Relaxed structures from a DFT study of ZnO (P63mc); wurtzite structure, in tension along [10-10]

They can include metastable forms, forms that only their symmetry keeps from distorting, and reference structures, such as a clean host or a free molecule. Many lattices were held, and may come from another functional.

The crystal (ZnO), relaxed in r2SCAN with its tensile strain held at 1% and its other strains free:
{"group": "Cmc2_1", "cell": {"a": 3.225, "b": 5.668, "c": 5.203}, "sites": [["O", "4a", 0, 0.165, 0.1209], ["Zn", "4a", 0, 0.1659, 0.5021]]}

The crystal (ZnO), relaxed in r2SCAN with its tensile strain held at 2.5% and its other strains free:
{"group": "Cmc2_1", "cell": {"a": 3.203, "b": 5.752, "c": 5.18}, "sites": [["O", "4a", 0, 0.163, 0.1198], ["Zn", "4a", 0, 0.1645, 0.5032]]}

The crystal (ZnO), relaxed in r2SCAN with its tensile strain held at 5% and its other strains free:
{"group": "Cmc2_1", "cell": {"a": 3.171, "b": 5.892, "c": 5.132}, "sites": [["O", "4a", 0, 0.16, 0.1176], ["Zn", "4a", 0, 0.1624, 0.5054]]}

The crystal (ZnO), relaxed in r2SCAN with its tensile strain held at 7.5% and its other strains free:
{"group": "Cmc2_1", "cell": {"a": 3.144, "b": 6.033, "c": 5.076}, "sites": [["O", "4a", 0, 0.157, 0.1149], ["Zn", "4a", 0, 0.1612, 0.5081]]}

The crystal (ZnO), relaxed in r2SCAN with its tensile strain held at 10% and its other strains free:
{"group": "Cmc2_1", "cell": {"a": 3.123, "b": 6.173, "c": 5.007}, "sites": [["O", "4a", 0, 0.1551, 0.1118], ["Zn", "4a", 0, 0.1596, 0.5112]]}

The crystal (ZnO), relaxed in r2SCAN with its tensile strain held at 12.5% and its other strains free:
{"group": "Cmc2_1", "cell": {"a": 3.109, "b": 6.313, "c": 4.922}, "sites": [["O", "4a", 0, 0.1541, 0.1081], ["Zn", "4a", 0, 0.1577, 0.5149]]}

The crystal (ZnO), relaxed in r2SCAN with its tensile strain held at 15% and its other strains free:
{"group": "Cmc2_1", "cell": {"a": 3.131, "b": 6.454, "c": 4.728}, "sites": [["O", "4a", 0, 0.1526, 0.0981], ["Zn", "4a", 0, 0.1578, 0.5249]]}

The crystal (ZnO), relaxed in r2SCAN with its tensile strain held at 13.75% and its other strains free:
{"group": "Cmc2_1", "cell": {"a": 3.108, "b": 6.383, "c": 4.859}, "sites": [["O", "4a", 0, 0.153, 0.1049], ["Zn", "4a", 0, 0.1576, 0.5181]]}

The crystal (ZnO), relaxed in r2SCAN with its tensile strain held at 14.5% and its other strains free:
{"group": "Cmc2_1", "cell": {"a": 3.114, "b": 6.426, "c": 4.801}, "sites": [["O", "4a", 0, 0.1527, 0.1019], ["Zn", "4a", 0, 0.1575, 0.5211]]}

The crystal (ZnO), relaxed in PBEsol with its tensile strain held at 1% and its other strains free:
{"group": "Cmc2_1", "cell": {"a": 3.216, "b": 5.653, "c": 5.203}, "sites": [["O", "4a", 0, 0.165, 0.1214], ["Zn", "4a", 0, 0.1659, 0.5016]]}

The crystal (ZnO), relaxed in PBEsol with its tensile strain held at 2.5% and its other strains free:
{"group": "Cmc2_1", "cell": {"a": 3.195, "b": 5.737, "c": 5.179}, "sites": [["O", "4a", 0, 0.3372, 0.6202], ["Zn", "4a", 0, 0.3354, 0.0028]]}

The crystal (ZnO), relaxed in PBEsol with its tensile strain held at 5% and its other strains free:
{"group": "Cmc2_1", "cell": {"a": 3.162, "b": 5.876, "c": 5.133}, "sites": [["O", "4a", 0, 0.1596, 0.1181], ["Zn", "4a", 0, 0.1628, 0.5049]]}

The crystal (ZnO), relaxed in PBEsol with its tensile strain held at 7.5% and its other strains free:
{"group": "Cmc2_1", "cell": {"a": 3.132, "b": 6.016, "c": 5.082}, "sites": [["O", "4a", 0, 0.1567, 0.1157], ["Zn", "4a", 0, 0.1613, 0.5073]]}

The crystal (ZnO), relaxed in PBEsol with its tensile strain held at 10% and its other strains free:
{"group": "Cmc2_1", "cell": {"a": 3.108, "b": 6.156, "c": 5.02}, "sites": [["O", "4a", 0, 0.1548, 0.1129], ["Zn", "4a", 0, 0.1596, 0.5101]]}

The crystal (ZnO), relaxed in PBEsol with its tensile strain held at 12.5% and its other strains free:
{"group": "Cmc2_1", "cell": {"a": 3.094, "b": 6.296, "c": 4.944}, "sites": [["O", "4a", 0, 0.1532, 0.1095], ["Zn", "4a", 0, 0.1583, 0.5135]]}

The crystal (ZnO), relaxed in PBEsol with its tensile strain held at 17.5% and its other strains free:
{"group": "Cmcm", "cell": {"a": 3.274, "b": 6.576, "c": 4.25}, "sites": [["O", "4c", 0, 0.1549, 0.75], ["Zn", "4c", 0, 0.1583, 0.25]]}

The crystal (ZnO), relaxed in PBEsol with its tensile strain held at 16.25% and its other strains free:
{"group": "Cmcm", "cell": {"a": 3.279, "b": 6.506, "c": 4.281}, "sites": [["O", "4c", 0, 0.1556, 0.75], ["Zn", "4c", 0, 0.1588, 0.25]]}

The crystal (ZnO), relaxed in PBEsol with its tensile strain held at 15.62% and its other strains free:
{"group": "Cmc2_1", "cell": {"a": 3.1, "b": 6.471, "c": 4.766}, "sites": [["O", "4a", 0, 0.1517, 0.1008], ["Zn", "4a", 0, 0.1574, 0.5222]]}

The crystal (ZnO), relaxed in PBEsol with its tensile strain held at 15% and its other strains free:
{"group": "Cmc2_1", "cell": {"a": 3.094, "b": 6.436, "c": 4.813}, "sites": [["O", "4a", 0, 0.3482, 0.6032], ["Zn", "4a", 0, 0.3425, 0.0198]]}

The crystal (ZnO), relaxed in RPBE with its tensile strain held at 1% and its other strains free:
{"group": "Cmc2_1", "cell": {"a": 3.306, "b": 5.807, "c": 5.343}, "sites": [["O", "4a", 0, 0.1651, 0.1212], ["Zn", "4a", 0, 0.166, 0.5018]]}

The crystal (ZnO), relaxed in RPBE with its tensile strain held at 2.5% and its other strains free:
{"group": "Cmc2_1", "cell": {"a": 3.286, "b": 5.894, "c": 5.321}, "sites": [["O", "4a", 0, 0.163, 0.1203], ["Zn", "4a", 0, 0.1651, 0.5027]]}

The crystal (ZnO), relaxed in RPBE with its tensile strain held at 5% and its other strains free:
{"group": "Cmc2_1", "cell": {"a": 3.258, "b": 6.037, "c": 5.279}, "sites": [["O", "4a", 0, 0.16, 0.1185], ["Zn", "4a", 0, 0.1638, 0.5045]]}

The crystal (ZnO), relaxed in RPBE with its tensile strain held at 7.5% and its other strains free:
{"group": "Cmc2_1", "cell": {"a": 3.232, "b": 6.181, "c": 5.232}, "sites": [["O", "4a", 0, 0.1576, 0.1166], ["Zn", "4a", 0, 0.1626, 0.5064]]}

The crystal (ZnO), relaxed in RPBE with its tensile strain held at 10% and its other strains free:
{"group": "Cmc2_1", "cell": {"a": 3.211, "b": 6.325, "c": 5.18}, "sites": [["O", "4a", 0, 0.1558, 0.1146], ["Zn", "4a", 0, 0.1615, 0.5084]]}

The crystal (ZnO), relaxed in RPBE with its tensile strain held at 12.5% and its other strains free:
{"group": "Cmc2_1", "cell": {"a": 3.195, "b": 6.469, "c": 5.12}, "sites": [["O", "4a", 0, 0.154, 0.1126], ["Zn", "4a", 0, 0.1614, 0.5104]]}

The crystal (ZnO), relaxed in RPBE with its tensile strain held at 15% and its other strains free:
{"group": "Cmc2_1", "cell": {"a": 3.188, "b": 6.612, "c": 5.051}, "sites": [["O", "4a", 0, 0.1531, 0.1103], ["Zn", "4a", 0, 0.1615, 0.5127]]}

The crystal (ZnO), relaxed in RPBE with its tensile strain held at 17.5% and its other strains free:
{"group": "Cmc2_1", "cell": {"a": 3.188, "b": 6.756, "c": 4.971}, "sites": [["O", "4a", 0, 0.1526, 0.1076], ["Zn", "4a", 0, 0.1623, 0.5154]]}

The crystal (ZnO), relaxed in RPBE with its tensile strain held at 20% and its other strains free:
{"group": "Cmc2_1", "cell": {"a": 3.414, "b": 6.9, "c": 4.263}, "sites": [["O", "4a", 0, 0.1561, 0.0616], ["Zn", "4a", 0, 0.1601, 0.5614]]}

The crystal (ZnO), relaxed in RPBE with its tensile strain held at 18.12% and its other strains free:
{"group": "Cmc2_1", "cell": {"a": 3.192, "b": 6.792, "c": 4.944}, "sites": [["O", "4a", 0, 0.1527, 0.1065], ["Zn", "4a", 0, 0.1627, 0.5165]]}

The crystal (ZnO), relaxed in RPBE with its tensile strain held at 18.44% and its other strains free:
{"group": "Cmc2_1", "cell": {"a": 3.196, "b": 6.81, "c": 4.924}, "sites": [["O", "4a", 0, 0.1528, 0.1056], ["Zn", "4a", 0, 0.1628, 0.5174]]}

The crystal (ZnO), relaxed in RPBE with its tensile strain held at 18.44% and its other strains free:
{"group": "Cmc2_1", "cell": {"a": 3.209, "b": 6.81, "c": 4.849}, "sites": [["O", "4a", 0, 0.1527, 0.1011], ["Zn", "4a", 0, 0.1614, 0.5219]]}

The crystal (ZnO), relaxed in RPBE with its tensile strain held at 18.12% and its other strains free:
{"group": "Cmc2_1", "cell": {"a": 3.199, "b": 6.792, "c": 4.902}, "sites": [["O", "4a", 0, 0.1526, 0.104], ["Zn", "4a", 0, 0.1618, 0.519]]}
